Relaxed structures from a DFT study of one HF molecule in organosilicate glass (SiCOH) with CH2 as a quarter of its bridges (modelled as Si32C16O48H32)

They can include metastable forms, forms that only their symmetry keeps from distorting, and reference structures, such as a clean host or a free molecule. Many lattices were held, and may come from another functional. Learned potentials proposed many of the starting structures, and made any amorphous part.

A cell of the film with one added HF (16 C, 1 F, 33 H, 48 O and 32 Si atoms), relaxed in r2SCAN+rVV10:
130
Lattice="12.4767 0.0585 -0.1955 0.0595 11.8126 0.023 -0.1961 0.0232 11.8297" pbc="T T T"
H 2.31 3.85 0.142
Si 1.974 10.878 0.051
C 2.332 2.787 0.413
F 11.545 7.627 0.404
C 10.31 0.196 0.516
H 7.637 8.542 0.494
H 1.283 2.498 0.573
O 0.502 11.15 0.622
Si 6.71 6.278 0.684
H 9.43 11.473 0.734
H 10.131 1.238 0.81
H 8.891 7.373 0.896
H 11.572 8.457 0.881
H 7.429 3.928 0.973
H 2.458 5.912 1.012
O 5.176 6.757 1.103
C 7.861 7.678 1.137
O 2.972 10.712 1.311
O 5.356 11.792 1.274
Si 11.775 11.286 1.497
C 7.156 4.741 1.657
O 4.722 3.272 1.926
O 11.451 9.709 1.949
Si 3.206 2.693 2.042
H 11.951 5.253 1.97
C 2.513 6.27 2.048
H 1.94 7.208 2.071
Si 4.036 11.551 2.192
H 8.034 4.942 2.284
Si 4.279 6.652 2.47
O 3.305 1.154 2.591
Si 5.803 4.172 2.759
C 12.252 0.46 2.949
H 11.761 1.442 2.914
Si 7.847 8.272 2.889
H 0.851 0.594 3.03
C 12.32 5.035 2.981
O 2.334 3.568 3.096
H 12.057 3.99 3.204
Si 1.718 5.09 3.24
O 9.258 9.003 3.226
O 6.641 9.33 3.167
O 4.342 8.029 3.336
O 4.973 5.454 3.355
Si 10.855 9.093 3.362
O 4.415 10.688 3.489
O 11.547 7.667 3.638
Si 5.174 9.305 3.863
O 6.428 3.302 3.972
O 7.639 7.079 3.986
H 9.051 2.008 4.106
Si 11.452 6.128 4.208
O 9.852 5.76 4.339
O 11.229 10.128 4.527
H 9.775 3.51 4.655
O 2.141 5.639 4.714
Si 12.032 11.546 4.661
C 9.118 2.693 4.969
Si 8.536 6.332 5.123
Si 7.403 3.353 5.276
O 11.024 0.733 5.484
O 5.265 9.26 5.483
H 1.532 10.198 5.505
H 1.799 0.121 5.624
C 1.1 11.158 5.815
C 7.5 5.059 5.95
C 12.178 5.949 5.913
H 6.485 5.476 6.011
Si 9.882 1.578 6.24
Si 1.52 5.508 6.214
O 9.064 7.36 6.279
O 6.254 11.577 6.293
O 6.671 2.371 6.365
H 1.42 3.028 6.406
H 11.598 5.173 6.435
H 11.965 6.886 6.446
O 8.649 0.632 6.744
H 3.028 3.694 6.665
Si 6.049 10.016 6.674
C 1.964 3.836 6.914
O 7.508 9.352 6.868
Si 7.066 0.936 6.969
H 7.871 4.975 6.982
O 2.263 6.636 7.126
H 5.02 6.933 7.257
Si 8.46 8.221 7.52
O 10.609 2.245 7.553
O 11.646 10.492 7.587
Si 0.638 11.144 7.589
O 0.447 0.885 8.039
H 5.073 5.32 7.951
O 5.215 9.902 8.069
C 4.885 6.376 8.199
O 9.692 8.866 8.324
Si 11.875 1.961 8.547
O 7.581 7.283 8.511
H -0.05 7.489 8.549
O 1.683 10.32 8.522
O 6.748 0.971 8.56
Si 3.073 6.595 8.55
Si 1.745 3.693 8.746
Si 11.092 9.527 8.785
O 0.161 3.308 9.028
O 2.841 8.053 9.232
O 2.635 2.478 9.395
Si 6.213 6.948 9.373
C -0.074 8.227 9.361
Si 1.589 9.033 9.523
C 2.259 5.277 9.597
Si 5.732 9.854 9.613
O 7.274 10.421 9.642
O 9.035 0.56 9.749
Si 7.491 0.207 9.777
O 11.44 1.307 9.974
H 1.368 5.753 10.033
H 12.157 7.758 10.096
O 5.741 8.335 10.12
O 10.873 10.473 10.1
H 2.924 5.041 10.439
Si 10.407 0.171 10.521
H 7.598 5.351 10.578
O 4.904 10.816 10.627
H 5.916 4.883 10.653
C 6.585 5.754 10.724
O 2.11 0.335 10.912
Si 2.805 1.801 10.851
O 4.4 1.579 11.073
O 1.781 9.536 11.051
O 6.832 0.657 11.194
Si 5.282 0.306 11.505

A cell of the film with one added HF (16 C, 1 F, 33 H, 48 O and 32 Si atoms), relaxed in r2SCAN+rVV10:
130
Lattice="12.4767 0.0585 -0.1955 0.0595 11.8126 0.023 -0.1961 0.0232 11.8297" pbc="T T T"
Si 1.948 10.899 0.053
H 2.276 3.84 0.156
C 2.327 2.776 0.418
C 10.301 0.262 0.514
H 7.664 8.54 0.5
H 1.284 2.471 0.592
O 0.487 11.227 0.613
Si 6.719 6.278 0.685
H 10.181 1.322 0.775
H 9.402 11.589 0.763
H 8.899 7.356 0.918
H 7.445 3.93 0.96
H 2.448 5.894 1.015
O 5.181 6.751 1.097
C 7.87 7.675 1.148
O 2.949 10.721 1.309
O 5.342 11.785 1.257
Si 11.752 11.312 1.491
C 7.167 4.738 1.648
O 4.735 3.263 1.906
O 11.407 9.762 1.915
Si 3.219 2.687 2.039
H 11.956 5.075 1.992
C 2.513 6.256 2.048
H 1.945 7.197 2.076
Si 4.028 11.545 2.184
H 8.043 4.937 2.279
Si 4.282 6.639 2.462
O 3.316 1.152 2.595
Si 5.813 4.163 2.743
Si 7.856 8.275 2.899
C 12.236 0.466 2.96
H 0.833 0.61 3.039
H 11.741 1.446 2.956
C 12.338 4.98 3.018
O 2.367 3.563 3.107
Si 1.732 5.075 3.249
O 9.256 9.014 3.244
O 6.638 9.323 3.167
H 12.119 3.948 3.339
O 4.98 5.442 3.344
O 4.341 8.015 3.33
Si 10.866 9.092 3.294
O 11.525 7.632 3.502
O 4.409 10.675 3.474
Si 5.169 9.295 3.855
O 6.438 3.292 3.955
O 7.647 7.073 3.988
H 9.049 1.988 4.087
Si 11.453 6.137 4.171
O 9.861 5.745 4.34
O 11.294 10.054 4.515
H 9.784 3.481 4.643
O 2.156 5.637 4.72
Si 12.034 11.506 4.654
C 9.122 2.667 4.953
Si 8.545 6.323 5.119
Si 7.41 3.341 5.26
O 10.995 0.661 5.489
O 5.252 9.258 5.476
H 1.561 10.208 5.513
H 1.79 0.138 5.621
C 1.109 11.16 5.818
C 7.512 5.045 5.942
C 12.189 6.075 5.884
H 6.497 5.459 6.011
Si 9.876 1.547 6.225
Si 1.507 5.546 6.21
O 6.665 2.367 6.348
H 12.061 7.08 6.311
O 9.069 7.349 6.278
O 6.243 11.574 6.295
H 1.296 3.067 6.413
H 11.564 5.407 6.493
H 2.933 3.665 6.625
Si 6.043 10.01 6.663
O 8.636 0.63 6.759
O 7.504 9.346 6.843
C 1.884 3.85 6.911
Si 7.051 0.938 6.966
H 7.887 4.952 6.972
O 2.28 6.643 7.132
H 5.019 6.939 7.27
O 10.626 2.237 7.521
Si 8.46 8.225 7.505
O 11.65 10.523 7.61
Si 0.65 11.151 7.589
O 0.477 0.903 8.031
H 5.073 5.329 7.967
O 5.212 9.885 8.059
C 4.887 6.385 8.215
O 9.688 8.884 8.304
Si 11.867 1.937 8.532
O 7.584 7.293 8.504
H -0.078 7.509 8.549
O 1.684 10.318 8.527
O 6.727 0.992 8.556
Si 3.076 6.603 8.563
Si 1.74 3.703 8.745
Si 11.076 9.549 8.79
O 0.137 3.308 9.077
O 2.826 8.052 9.259
O 2.618 2.486 9.39
Si 6.224 6.958 9.378
C -0.094 8.24 9.368
Si 1.575 9.04 9.536
C 2.249 5.281 9.599
Si 5.735 9.86 9.601
O 7.272 10.44 9.616
O 9.022 0.587 9.739
Si 7.48 0.227 9.766
O 11.433 1.298 9.955
H 1.358 5.761 10.031
H 12.14 7.75 10.092
O 5.756 8.347 10.126
O 10.833 10.481 10.108
H 12.076 4.12 10.246
H 2.902 5.037 10.447
Si 10.382 0.185 10.527
H 5.953 4.882 10.646
H 7.627 5.378 10.581
O 4.899 10.824 10.607
C 6.607 5.764 10.724
Si 2.801 1.803 10.848
O 2.118 0.333 10.893
F 11.847 4.614 11.033
O 4.398 1.588 11.057
O 1.741 9.549 11.064
O 6.824 0.661 11.188
Si 5.273 0.309 11.492

A cell of the film with one added HF (16 C, 1 F, 33 H, 48 O and 32 Si atoms), relaxed in r2SCAN+rVV10:
130
Lattice="12.4767 0.0585 -0.1955 0.0595 11.8126 0.023 -0.1961 0.0232 11.8297" pbc="T T T"
Si 1.938 10.899 0.055
H 2.284 3.836 0.17
C 2.327 2.772 0.432
C 10.294 0.269 0.508
H 7.674 8.535 0.514
H 1.286 2.465 0.611
O 0.475 11.223 0.611
Si 6.734 6.271 0.689
H 10.178 1.329 0.77
H 9.392 11.602 0.756
H 8.91 7.353 0.927
H 7.455 3.923 0.967
H 2.465 5.875 1.008
O 5.192 6.741 1.093
C 7.881 7.669 1.159
O 5.331 11.787 1.246
O 2.937 10.726 1.314
Si 11.739 11.309 1.486
C 7.178 4.731 1.655
O 4.744 3.258 1.904
O 11.384 9.76 1.9
Si 3.23 2.681 2.05
H 11.953 5.044 2.023
C 2.52 6.245 2.039
H 1.953 7.186 2.058
Si 4.026 11.541 2.184
H 8.051 4.929 2.291
Si 4.289 6.633 2.455
O 3.322 1.148 2.607
Si 5.819 4.159 2.745
Si 7.862 8.261 2.912
C 12.233 0.452 2.96
H 0.83 0.592 3.032
H 11.742 1.434 2.967
C 12.354 4.964 3.042
O 2.382 3.562 3.119
O 6.64 9.302 3.181
Si 1.748 5.073 3.256
O 4.984 5.438 3.341
O 4.336 8.009 3.321
O 9.254 9.014 3.261
Si 10.865 9.078 3.28
H 12.146 3.936 3.381
O 11.513 7.609 3.452
O 4.416 10.666 3.468
Si 5.166 9.283 3.857
O 6.437 3.29 3.961
O 7.665 7.048 3.99
H 9.033 1.964 4.074
Si 11.464 6.138 4.178
O 9.881 5.723 4.362
O 11.328 10.017 4.506
H 9.785 3.449 4.636
O 2.176 5.654 4.716
Si 12.039 11.482 4.65
C 9.116 2.639 4.943
Si 8.561 6.305 5.132
Si 7.413 3.327 5.264
O 10.979 0.622 5.478
O 5.238 9.241 5.477
H 1.576 10.208 5.514
H 1.789 0.14 5.623
C 1.114 11.156 5.818
C 12.222 6.152 5.878
C 7.536 5.024 5.959
H 6.525 5.442 6.056
Si 9.862 1.513 6.212
Si 1.524 5.572 6.207
H 12.166 7.194 6.229
O 6.659 2.349 6.341
O 9.076 7.345 6.279
O 6.222 11.557 6.295
H 1.316 3.088 6.393
H 2.946 3.699 6.628
H 11.574 5.581 6.558
O 8.62 0.599 6.744
Si 6.036 9.99 6.663
O 7.5 9.333 6.833
C 1.893 3.871 6.904
Si 7.038 0.918 6.959
H 7.937 4.92 6.979
O 2.314 6.656 7.129
H 5.021 6.895 7.291
O 10.607 2.2 7.509
Si 8.463 8.218 7.504
O 11.652 10.52 7.607
Si 0.653 11.144 7.589
O 0.478 0.896 8.029
H 5.068 5.299 8.019
O 5.212 9.86 8.063
C 4.888 6.361 8.247
O 9.681 8.895 8.302
O 6.719 0.98 8.549
Si 11.855 1.924 8.515
O 7.578 7.294 8.501
O 1.688 10.315 8.528
Si 3.077 6.604 8.576
H -0.101 7.5 8.566
Si 1.713 3.715 8.734
Si 11.073 9.548 8.789
O 0.101 3.318 9.006
H 11.538 4.602 9.04
F 10.951 5.353 9.14
O 2.829 8.052 9.272
O 2.575 2.5 9.402
Si 6.234 6.951 9.39
C -0.097 8.245 9.372
Si 1.573 9.038 9.54
C 2.195 5.298 9.592
Si 5.735 9.847 9.605
O 7.269 10.434 9.62
O 9.014 0.589 9.735
Si 7.474 0.222 9.761
O 11.43 1.3 9.949
H 1.286 5.8 9.958
H 12.127 7.766 10.098
O 5.761 8.338 10.14
O 10.829 10.485 10.105
Si 10.377 0.188 10.52
H 2.799 5.068 10.479
H 6.004 4.865 10.647
H 7.669 5.4 10.585
O 4.892 10.817 10.601
C 6.64 5.76 10.731
Si 2.785 1.803 10.849
O 2.102 0.335 10.896
O 4.384 1.584 11.038
O 1.738 9.548 11.068
O 6.812 0.663 11.179
Si 5.261 0.308 11.48

A cell of the film with one added HF (16 C, 1 F, 33 H, 48 O and 32 Si atoms), relaxed in r2SCAN+rVV10:
130
Lattice="12.4767 0.0585 -0.1955 0.0595 11.8126 0.023 -0.1961 0.0232 11.8297" pbc="T T T"
F 11.602 3.121 0.13
Si 1.935 10.918 0.053
H 2.356 3.859 0.161
C 2.368 2.794 0.424
C 10.253 0.187 0.503
H 7.675 8.539 0.507
H 1.315 2.534 0.601
O 0.468 11.251 0.597
Si 6.733 6.273 0.691
H 9.397 11.421 0.707
H 10.036 1.22 0.802
H 8.91 7.355 0.924
H 7.468 3.93 0.978
H 2.458 5.896 1.014
O 5.192 6.742 1.092
C 7.881 7.674 1.154
O 5.33 11.778 1.246
O 2.925 10.737 1.318
Si 11.738 11.303 1.484
C 7.187 4.741 1.661
O 4.761 3.26 1.913
O 11.437 9.743 1.913
Si 3.242 2.692 2.048
H 11.959 5.038 2.014
C 2.522 6.258 2.047
H 1.958 7.201 2.078
Si 4.022 11.547 2.185
H 8.061 4.944 2.293
Si 4.292 6.638 2.458
O 3.329 1.157 2.609
Si 5.829 4.167 2.752
C 12.203 0.48 2.945
H 11.687 1.449 2.925
Si 7.872 8.276 2.906
H 0.794 0.649 3.012
C 12.353 4.969 3.036
O 2.392 3.572 3.115
O 9.277 9.013 3.241
O 6.654 9.325 3.171
Si 1.746 5.078 3.256
O 4.991 5.446 3.346
O 4.354 8.017 3.317
Si 10.889 9.085 3.296
H 12.148 3.938 3.367
O 11.542 7.624 3.514
O 4.416 10.671 3.468
Si 5.18 9.294 3.849
O 6.442 3.299 3.97
O 7.664 7.079 4.001
H 9.042 1.996 4.086
Si 11.468 6.128 4.185
O 9.873 5.745 4.356
O 11.319 10.057 4.507
Si 12.032 11.521 4.644
H 9.786 3.479 4.659
O 2.172 5.658 4.72
C 9.118 2.666 4.959
Si 8.558 6.324 5.133
Si 7.411 3.344 5.274
O 10.986 0.657 5.494
O 5.256 9.246 5.47
H 1.609 10.29 5.485
H 1.762 0.226 5.641
C 1.114 11.214 5.81
C 12.204 6.059 5.896
C 7.522 5.047 5.957
H 6.509 5.465 6.032
Si 9.859 1.536 6.224
Si 1.528 5.553 6.213
H 12.056 7.052 6.343
O 9.079 7.35 6.296
O 6.224 11.564 6.296
O 6.661 2.364 6.354
H 1.37 3.074 6.393
H 11.592 5.366 6.492
O 8.619 0.61 6.744
H 2.989 3.706 6.652
Si 6.038 9.998 6.663
O 7.503 9.343 6.848
C 1.93 3.865 6.912
Si 7.037 0.928 6.962
H 7.901 4.952 6.986
O 2.285 6.661 7.139
H 5.015 6.913 7.282
O 10.585 2.219 7.535
Si 8.455 8.222 7.517
O 11.657 10.429 7.525
Si 0.632 11.124 7.574
H 5.057 5.308 7.992
O 0.395 0.837 8.103
O 5.205 9.861 8.057
C 4.88 6.368 8.231
O 9.672 8.88 8.34
Si 11.843 1.968 8.534
O 7.575 7.286 8.508
O 1.674 10.296 8.508
O 6.716 0.976 8.553
Si 3.069 6.602 8.576
H -0.081 7.461 8.607
Si 1.721 3.707 8.742
Si 11.087 9.531 8.761
O 0.133 3.309 9.012
O 2.827 8.051 9.28
O 2.61 2.495 9.392
Si 6.22 6.944 9.387
C -0.097 8.228 9.392
Si 1.573 9.037 9.542
C 2.229 5.285 9.604
Si 5.724 9.841 9.601
O 7.262 10.419 9.611
O 9.014 0.561 9.713
Si 7.469 0.206 9.757
O 11.371 1.407 10.016
H 1.334 5.765 10.028
O 10.909 10.537 10.038
H 12.135 7.787 10.142
O 5.749 8.332 10.134
Si 10.367 0.186 10.52
H 2.879 5.042 10.454
H 7.639 5.369 10.582
O 4.891 10.811 10.601
H 5.966 4.871 10.662
C 6.62 5.755 10.732
Si 2.81 1.816 10.847
O 2.111 0.351 10.897
O 4.407 1.581 11.035
O 1.732 9.568 11.062
O 6.825 0.639 11.183
H 11.44 2.567 11.196
Si 5.268 0.299 11.482

A cell of the film with one added HF (16 C, 1 F, 33 H, 48 O and 32 Si atoms), relaxed in r2SCAN+rVV10:
130
Lattice="12.4767 0.0585 -0.1955 0.0595 11.8126 0.023 -0.1961 0.0232 11.8297" pbc="T T T"
Si 1.975 10.87 0.029
H 2.342 3.847 0.102
C 2.354 2.784 0.369
C 10.327 0.238 0.489
H 1.3 2.502 0.519
H 7.695 8.491 0.506
O 0.523 11.202 0.611
Si 6.73 6.243 0.712
H 9.435 11.547 0.73
H 10.186 1.293 0.757
H 7.452 3.888 1.02
H 2.471 5.901 0.989
H 8.918 7.308 0.955
O 5.194 6.724 1.112
C 7.888 7.635 1.17
O 5.352 11.78 1.25
O 2.989 10.646 1.269
Si 11.777 11.298 1.473
C 7.164 4.702 1.697
O 4.728 3.221 1.942
O 11.417 9.751 1.9
Si 3.196 2.659 2.013
H 11.929 5.098 1.994
C 2.515 6.252 2.027
H 1.952 7.196 2.058
Si 4.024 11.514 2.153
H 8.031 4.912 2.338
O 3.258 1.107 2.511
Si 4.278 6.629 2.468
Si 5.786 4.141 2.771
C 12.244 0.466 2.938
H 11.722 1.432 2.933
Si 7.868 8.266 2.911
H 0.835 0.639 3.017
O 2.321 3.546 3.048
C 12.332 4.985 3.009
Si 1.727 5.065 3.221
O 9.264 9.019 3.241
O 6.642 9.306 3.166
H 12.114 3.951 3.321
O 4.343 8.006 3.33
Si 10.876 9.093 3.284
O 4.963 5.426 3.358
O 11.524 7.628 3.492
O 4.415 10.668 3.459
Si 5.17 9.29 3.851
O 6.37 3.263 4.025
O 7.668 7.071 4.011
H 9.043 1.948 4.079
Si 11.47 6.14 4.179
O 9.881 5.735 4.359
O 11.314 10.056 4.498
H 9.801 3.447 4.599
Si 12.059 11.507 4.633
O 2.17 5.626 4.684
H 4.961 2.394 4.878
C 9.133 2.646 4.929
F 4.074 2.17 5.108
Si 8.57 6.318 5.138
Si 7.442 3.331 5.276
O 11.016 0.661 5.467
O 5.253 9.251 5.471
H 1.598 10.227 5.481
H 1.807 0.16 5.609
C 1.133 11.17 5.792
C 12.233 6.098 5.876
C 7.539 5.032 5.951
H 6.522 5.439 6.032
Si 9.898 1.534 6.215
Si 1.546 5.529 6.186
H 12.149 7.121 6.272
O 9.092 7.331 6.304
O 6.271 11.549 6.291
O 6.702 2.345 6.354
H 1.331 3.059 6.379
H 11.604 5.47 6.522
H 2.962 3.646 6.582
O 8.662 0.606 6.741
Si 6.048 9.989 6.665
C 1.919 3.841 6.88
O 7.499 9.304 6.851
Si 7.08 0.906 6.969
H 7.921 4.933 6.978
O 2.338 6.628 7.095
H 5.071 6.903 7.275
O 10.628 2.229 7.51
Si 8.472 8.207 7.527
O 11.669 10.481 7.559
Si 0.661 11.138 7.56
O 0.462 0.873 8.027
H 5.101 5.296 7.983
O 5.22 9.868 8.062
C 4.922 6.356 8.221
O 9.693 8.885 8.318
Si 11.886 1.955 8.519
Si 3.105 6.582 8.54
O 7.615 7.266 8.536
H -0.074 7.47 8.538
O 1.699 10.298 8.49
O 6.752 0.962 8.555
Si 1.747 3.684 8.71
Si 11.103 9.537 8.764
O 0.163 3.304 9.011
O 2.848 8.035 9.229
C -0.077 8.218 9.341
O 2.64 2.467 9.355
Si 6.244 6.932 9.397
Si 1.594 9.02 9.498
C 2.273 5.262 9.569
Si 5.744 9.836 9.603
O 7.284 10.409 9.617
O 9.042 0.549 9.723
Si 7.501 0.194 9.766
O 11.441 1.317 9.947
H 1.382 5.742 10.002
H 12.165 7.756 10.082
O 5.767 8.324 10.132
O 10.896 10.484 10.078
H 2.931 5.019 10.413
Si 10.418 0.179 10.502
H 7.634 5.338 10.601
O 4.913 10.805 10.607
H 5.955 4.86 10.665
C 6.619 5.735 10.75
Si 2.824 1.791 10.812
O 2.147 0.318 10.889
O 4.422 1.576 11.035
O 1.746 9.53 11.025
O 6.844 0.636 11.185
Si 5.287 0.296 11.483

A cell of the film with one added HF (16 C, 1 F, 33 H, 48 O and 32 Si atoms), relaxed in r2SCAN+rVV10:
130
Lattice="12.4767 0.0585 -0.1955 0.0595 11.8126 0.023 -0.1961 0.0232 11.8297" pbc="T T T"
Si 1.9 10.921 0.076
H 2.277 3.844 0.189
C 2.319 2.779 0.45
C 10.247 0.258 0.529
H 7.661 8.541 0.491
H 1.276 2.474 0.624
O 0.429 11.261 0.603
Si 6.725 6.279 0.692
H 10.113 1.314 0.799
H 9.351 11.578 0.776
H 8.903 7.367 0.913
H 7.469 3.93 0.98
H 2.467 5.875 1.036
O 5.187 6.735 1.117
C 7.873 7.68 1.143
O 5.275 11.756 1.231
O 2.865 10.745 1.359
Si 11.708 11.321 1.499
C 7.182 4.741 1.662
O 4.742 3.258 1.911
O 11.394 9.761 1.913
H 11.951 5.044 2.035
Si 3.22 2.685 2.065
C 2.521 6.246 2.067
H 1.962 7.193 2.083
Si 3.995 11.538 2.2
H 8.048 4.947 2.305
Si 4.289 6.631 2.484
O 3.33 1.16 2.636
Si 5.816 4.165 2.737
Si 7.851 8.287 2.893
C 12.204 0.465 2.973
H 0.801 0.605 3.044
H 11.712 1.446 2.979
O 2.387 3.573 3.139
C 12.344 4.968 3.058
O 6.624 9.317 3.153
Si 1.74 5.079 3.282
O 4.342 8.002 3.347
O 9.251 9.017 3.25
Si 10.86 9.088 3.293
H 12.136 3.94 3.397
O 4.993 5.429 3.367
F 6.965 0.713 3.475
H 6.617 1.596 3.53
O 11.512 7.619 3.481
O 4.378 10.655 3.478
O 6.446 3.237 3.932
Si 5.165 9.294 3.856
O 7.645 7.074 3.973
H 9.051 2.008 4.105
Si 11.447 6.142 4.19
O 9.855 5.744 4.357
O 11.304 10.031 4.521
H 9.794 3.492 4.702
O 2.158 5.663 4.744
Si 12.013 11.498 4.668
C 9.121 2.676 4.98
Si 8.53 6.329 5.116
Si 7.412 3.339 5.276
O 10.955 0.636 5.499
O 5.252 9.245 5.474
H 1.556 10.231 5.531
H 1.757 0.164 5.653
C 1.086 11.173 5.839
C 7.466 5.056 5.914
H 6.448 5.468 5.946
C 12.186 6.113 5.899
Si 9.846 1.528 6.244
Si 1.501 5.57 6.234
O 6.637 2.366 6.337
H 12.08 7.131 6.3
O 9.042 7.344 6.287
O 6.183 11.571 6.338
H 1.318 3.091 6.419
H 11.557 5.471 6.531
H 2.942 3.713 6.671
Si 6.021 9.999 6.673
O 8.594 0.616 6.758
C 1.885 3.88 6.933
O 7.491 9.353 6.852
Si 7.015 0.934 6.97
H 7.806 4.974 6.957
O 2.262 6.673 7.161
H 4.983 6.926 7.299
O 10.58 2.211 7.544
Si 8.436 8.224 7.514
O 11.623 10.499 7.611
Si 0.616 11.151 7.609
H 5.032 5.321 8.011
O 0.427 0.89 8.066
O 5.181 9.831 8.059
C 4.854 6.381 8.249
O 9.664 8.866 8.325
H 12.366 7.552 8.413
O 7.553 7.287 8.505
O 1.652 10.317 8.546
O 6.702 1.021 8.562
Si 11.834 1.957 8.557
Si 3.043 6.614 8.6
Si 1.677 3.718 8.765
Si 11.047 9.549 8.807
O 0.096 3.319 9.04
C 12.354 8.305 9.212
O 2.801 8.061 9.304
O 2.576 2.513 9.416
Si 6.202 6.958 9.394
C 2.193 5.298 9.623
Si 1.547 9.05 9.567
Si 5.706 9.851 9.6
O 7.235 10.45 9.598
O 8.987 0.594 9.748
Si 7.445 0.236 9.765
O 11.395 1.316 9.985
H 1.3 5.789 10.037
H 12.112 7.787 10.149
O 10.797 10.493 10.114
O 5.749 8.346 10.152
Si 10.347 0.197 10.54
H 2.834 5.055 10.481
H 7.614 5.367 10.578
O 4.857 10.824 10.583
H 5.938 4.88 10.662
C 6.598 5.759 10.734
O 2.096 0.346 10.918
Si 2.776 1.816 10.86
O 4.375 1.597 11.049
O 1.704 9.566 11.094
O 6.785 0.649 11.191
Si 5.229 0.302 11.479

A cell of the film with one added HF (16 C, 1 F, 33 H, 48 O and 32 Si atoms), relaxed in r2SCAN+rVV10:
130
Lattice="12.0024 0.1335 0.069 0.1336 11.9619 -0.0575 0.0689 -0.0571 11.9627" pbc="T T T"
H 7.17 0.154 0.141
H 1.146 5.521 0.087
Si 3.187 9.646 0.097
C 4.723 8.642 0.346
H 4.37 7.595 0.373
O 10.42 10.013 0.437
C 8.242 11.787 0.544
O 5.261 2.781 0.621
H 8.756 0.71 0.684
O 6.349 5.026 1.468
Si 10.427 6.501 1.518
O 7.125 7.556 1.463
O 2.362 9.84 1.495
H 9.096 4.475 1.698
Si 5.933 8.662 1.738
Si 5.696 3.612 1.92
O 11.89 5.995 2.026
Si 10.454 9.586 1.991
O 10.242 7.994 2.121
O 6.634 10.092 2.063
C 9.079 5.455 2.189
Si 7.357 6.102 2.167
Si 7.898 11.111 2.222
O 11.884 10.025 2.585
O 6.796 2.745 2.714
Si 1.407 9.395 2.73
O 2.311 5.366 2.803
O 9.227 10.322 2.761
O 4.425 3.843 2.877
O 1.392 7.796 2.971
Si 0.972 6.235 3.114
O 5.161 8.171 3.099
H 9.292 5.285 3.254
O 7.427 0.277 3.389
O 6.88 6.273 3.734
H 4.2 11.791 3.694
Si 3.477 4.781 3.781
Si 7.168 1.781 3.959
H 9.179 3.11 4.049
O 1.922 10.136 4.061
Si 5.548 7.061 4.223
H 5.28 10.508 4.193
O 4.332 6.019 4.407
H 11.447 5.136 4.544
C 4.528 11.209 4.57
C 8.626 2.526 4.795
H 2.236 2.956 4.761
C 0.244 5.707 4.752
O 5.896 1.651 4.972
H 9.301 1.705 5.081
C 2.691 3.874 5.161
Si 3.051 10.288 5.196
H 11.76 6.687 5.323
O 5.857 7.781 5.642
O 3.448 8.802 5.727
Si 5.163 0.457 5.785
H 3.435 3.555 5.902
Si 1.344 4.845 5.987
H 9.638 5.618 5.992
H 7.904 5.881 6.152
Si 8.498 3.465 6.426
O 2.393 11.107 6.443
C 8.748 5.306 6.555
Si 4.694 8.311 6.645
O 3.995 1.126 6.718
O 6.372 11.736 6.761
O 0.501 3.814 6.947
O 1.941 6.013 6.94
H 11.052 0.288 7.001
H 6.104 3.576 7.123
O 9.795 2.883 7.245
H 9.497 11.872 7.289
Si 2.71 0.405 7.41
O 1.468 1.417 7.426
H 6.792 1.967 7.372
C 7.001 3.039 7.455
O 4.232 7.103 7.591
O 5.167 9.548 7.555
C 10.32 0.2 7.814
O 7.73 9.904 8.035
Si 6.299 10.633 7.962
Si 0.872 2.75 8.114
Si 2.744 6.756 8.114
H 11.35 6.117 8.232
Si 8.962 5.861 8.339
O 8.427 7.393 8.4
H 1.194 10.573 8.435
Si 10.103 1.914 8.511
O 1.951 8.103 8.513
O 10.199 9.37 8.52
O 3.214 11.854 8.838
Si 8.683 8.905 8.894
H 10.878 4.621 8.973
C 10.692 5.702 9.014
Si 10.846 10.82 8.963
O 11.568 2.461 9.051
O 2.001 3.359 9.088
Si 7.389 3.398 9.219
O 7.923 4.973 9.303
C 0.6 10.383 9.335
O 2.917 5.821 9.401
C 5.915 11.354 9.618
H 6.45 0.254 9.809
C 8.762 2.253 9.791
Si 1.201 8.71 9.833
H 8.337 1.294 10.109
O 6.045 3.312 10.142
H 6.828 5.992 10.063
H 0.906 11.135 10.072
Si 4.218 11.906 10.117
Si 2.348 4.524 10.173
H 6.255 10.611 10.35
O 10.006 11.347 10.278
O 12.068 7.789 10.376
F 6.219 6.591 10.487
O 4.169 1.485 10.633
Si 11.499 6.279 10.597
H 9.238 2.669 10.692
C 8.4 9.058 10.716
H 7.333 8.976 10.934
O 2.283 8.786 11.045
Si 4.789 2.9 11.075
O 3.594 3.984 11.067
C 0.852 4.987 11.129
H 8.842 8.164 11.179
H 5.343 8.618 11.358
O 3.619 11.024 11.352
H 0.358 4.062 11.466
Si 9.268 10.522 11.464
O 10.441 6.386 11.858
